Relaxed structures: CaIrAl4Si2

Shear strain was applied to CaIrAl4Si2 between [100] and [001]. The strain is the decrease of the right angle between them, in hundredths of a radian. Indices refer to the conventional cell of the ordered crystal (P4/mmm). Only the atoms relaxed in the strained cells.

CaIrAl4Si2 (P4/mmm), relaxed in r2SCAN (VASP):
{"group": "P4/mmm", "cell": {"a": 4.138, "c": 8.383}, "sites": [["Al", "4i", 0, 0.5, 0.3322], ["Ca", "1a", 0, 0, 0], ["Ir", "1b", 0, 0, 0.5], ["Si", "2h", 0.5, 0.5, 0.141]]}

CaIrAl4Si2 (P4/mmm), relaxed in PBEsol (GPAW):
{"group": "P4/mmm", "cell": {"a": 4.128, "c": 8.39}, "sites": [["Al", "4i", 0, 0.5, 0.3313], ["Ca", "1a", 0, 0, 0], ["Ir", "1b", 0, 0, 0.5], ["Si", "2h", 0.5, 0.5, 0.1405]]}

CaIrAl4Si2 (P4/mmm), relaxed in SOGGA (VASP):
{"group": "P4/mmm", "cell": {"a": 4.115, "c": 8.363}, "sites": [["Al", "4i", 0, 0.5, 0.3311], ["Ca", "1a", 0, 0, 0], ["Ir", "1b", 0, 0, 0.5], ["Si", "2h", 0.5, 0.5, 0.1403]]}

CaIrAl4Si2 (P4/mmm), relaxed in optB88-vdW (SIESTA):
{"group": "P4/mmm", "cell": {"a": 4.186, "c": 8.456}, "sites": [["Al", "4i", 0, 0.5, 0.3307], ["Ca", "1a", 0, 0, 0], ["Ir", "1b", 0, 0, 0.5], ["Si", "2h", 0.5, 0.5, 0.1409]]}

CaIrAl4Si2 (P4/mmm), +1.2% shear strain between [100] and [001], relaxed in r2SCAN (VASP):
{"group": "P2/m", "cell": {"a": 4.139, "b": 4.139, "c": 8.383, "beta": 90.69}, "sites": [["Al", "2m", 0.4971, 0, 0.3322], ["Al", "2n", 0.0006, 0.5, 0.6677], ["Ca", "1a", 0, 0, 0], ["Ir", "1c", 0, 0, 0.5], ["Si", "2n", 0.4988, 0.5, 0.141]]}

CaIrAl4Si2 (P4/mmm), +1.2% shear strain between [100] and [001], relaxed in PBEsol (GPAW):
{"group": "P2/m", "cell": {"a": 4.128, "b": 4.128, "c": 8.39, "beta": 90.69}, "sites": [["Al", "2m", 0.4971, 0, 0.3313], ["Al", "2n", 0.0005, 0.5, 0.6687], ["Ca", "1a", 0, 0, 0], ["Ir", "1c", 0, 0, 0.5], ["Si", "2n", 0.4986, 0.5, 0.1405]]}

CaIrAl4Si2 (P4/mmm), +1.2% shear strain between [100] and [001], relaxed in SOGGA (VASP):
{"group": "P2/m", "cell": {"a": 4.115, "b": 4.115, "c": 8.362, "beta": 90.69}, "sites": [["Al", "2m", 0.4971, 0, 0.3311], ["Al", "2n", 0.0004, 0.5, 0.6689], ["Ca", "1a", 0, 0, 0], ["Ir", "1c", 0, 0, 0.5], ["Si", "2n", 0.4985, 0.5, 0.1403]]}

CaIrAl4Si2 (P4/mmm), +1.2% shear strain between [100] and [001], relaxed in optB88-vdW (SIESTA):
{"group": "P2/m", "cell": {"a": 4.186, "b": 4.186, "c": 8.457, "beta": 90.69}, "sites": [["Al", "2m", 0.4969, 0, 0.3307], ["Al", "2n", 0.0007, 0.5, 0.6693], ["Ca", "1a", 0, 0, 0], ["Ir", "1c", 0, 0, 0.5], ["Si", "2n", 0.4985, 0.5, 0.1409]]}

CaIrAl4Si2 (P4/mmm), +2.4% shear strain between [100] and [001], relaxed in r2SCAN (VASP):
{"group": "P2/m", "cell": {"a": 4.139, "b": 4.139, "c": 8.383, "beta": 91.38}, "sites": [["Al", "2m", 0.4942, 0, 0.3322], ["Al", "2n", 0.0012, 0.5, 0.6677], ["Ca", "1a", 0, 0, 0], ["Ir", "1c", 0, 0, 0.5], ["Si", "2n", 0.4976, 0.5, 0.1409]]}

CaIrAl4Si2 (P4/mmm), +2.4% shear strain between [100] and [001], relaxed in PBEsol (GPAW):
{"group": "P2/m", "cell": {"a": 4.128, "b": 4.128, "c": 8.39, "beta": 91.38}, "sites": [["Al", "2m", 0.4941, 0, 0.3313], ["Al", "2n", 0.001, 0.5, 0.6686], ["Ca", "1a", 0, 0, 0], ["Ir", "1c", 0, 0, 0.5], ["Si", "2n", 0.4972, 0.5, 0.1405]]}

CaIrAl4Si2 (P4/mmm), +2.4% shear strain between [100] and [001], relaxed in SOGGA (VASP):
{"group": "P2/m", "cell": {"a": 4.115, "b": 4.115, "c": 8.362, "beta": 91.38}, "sites": [["Al", "2m", 0.4943, 0, 0.331], ["Al", "2n", 0.0008, 0.5, 0.6689], ["Ca", "1a", 0, 0, 0], ["Ir", "1c", 0, 0, 0.5], ["Si", "2n", 0.497, 0.5, 0.1402]]}

CaIrAl4Si2 (P4/mmm), +2.4% shear strain between [100] and [001], relaxed in optB88-vdW (SIESTA):
{"group": "P2/m", "cell": {"a": 4.186, "b": 4.186, "c": 8.457, "beta": 91.38}, "sites": [["Al", "2m", 0.4939, 0, 0.3307], ["Al", "2n", 0.0014, 0.5, 0.6693], ["Ca", "1a", 0, 0, 0], ["Ir", "1c", 0, 0, 0.5], ["Si", "2n", 0.497, 0.5, 0.1409]]}

CaIrAl4Si2 (P4/mmm), +3.6% shear strain between [100] and [001], relaxed in r2SCAN (VASP):
{"group": "P2/m", "cell": {"a": 4.139, "b": 4.139, "c": 8.384, "beta": 92.06}, "sites": [["Al", "2m", 0.4913, 0, 0.3322], ["Al", "2n", 0.0017, 0.5, 0.6676], ["Ca", "1a", 0, 0, 0], ["Ir", "1c", 0, 0, 0.5], ["Si", "2n", 0.4964, 0.5, 0.1409]]}

CaIrAl4Si2 (P4/mmm), +3.6% shear strain between [100] and [001], relaxed in PBEsol (GPAW):
{"group": "P2/m", "cell": {"a": 4.129, "b": 4.128, "c": 8.391, "beta": 92.06}, "sites": [["Al", "2m", 0.4912, 0, 0.3312], ["Al", "2n", 0.0016, 0.5, 0.6685], ["Ca", "1a", 0, 0, 0], ["Ir", "1c", 0, 0, 0.5], ["Si", "2n", 0.4956, 0.5, 0.1404]]}

CaIrAl4Si2 (P4/mmm), +3.6% shear strain between [100] and [001], relaxed in SOGGA (VASP):
{"group": "P2/m", "cell": {"a": 4.116, "b": 4.115, "c": 8.363, "beta": 92.06}, "sites": [["Al", "2m", 0.4914, 0, 0.331], ["Al", "2n", 0.0012, 0.5, 0.6688], ["Ca", "1a", 0, 0, 0], ["Ir", "1c", 0, 0, 0.5], ["Si", "2n", 0.4956, 0.5, 0.1402]]}

CaIrAl4Si2 (P4/mmm), +3.6% shear strain between [100] and [001], relaxed in optB88-vdW (SIESTA):
{"group": "P2/m", "cell": {"a": 4.186, "b": 4.186, "c": 8.458, "beta": 92.06}, "sites": [["Al", "2m", 0.4908, 0, 0.3307], ["Al", "2n", 0.0021, 0.5, 0.6692], ["Ca", "1a", 0, 0, 0], ["Ir", "1c", 0, 0, 0.5], ["Si", "2n", 0.4956, 0.5, 0.1409]]}
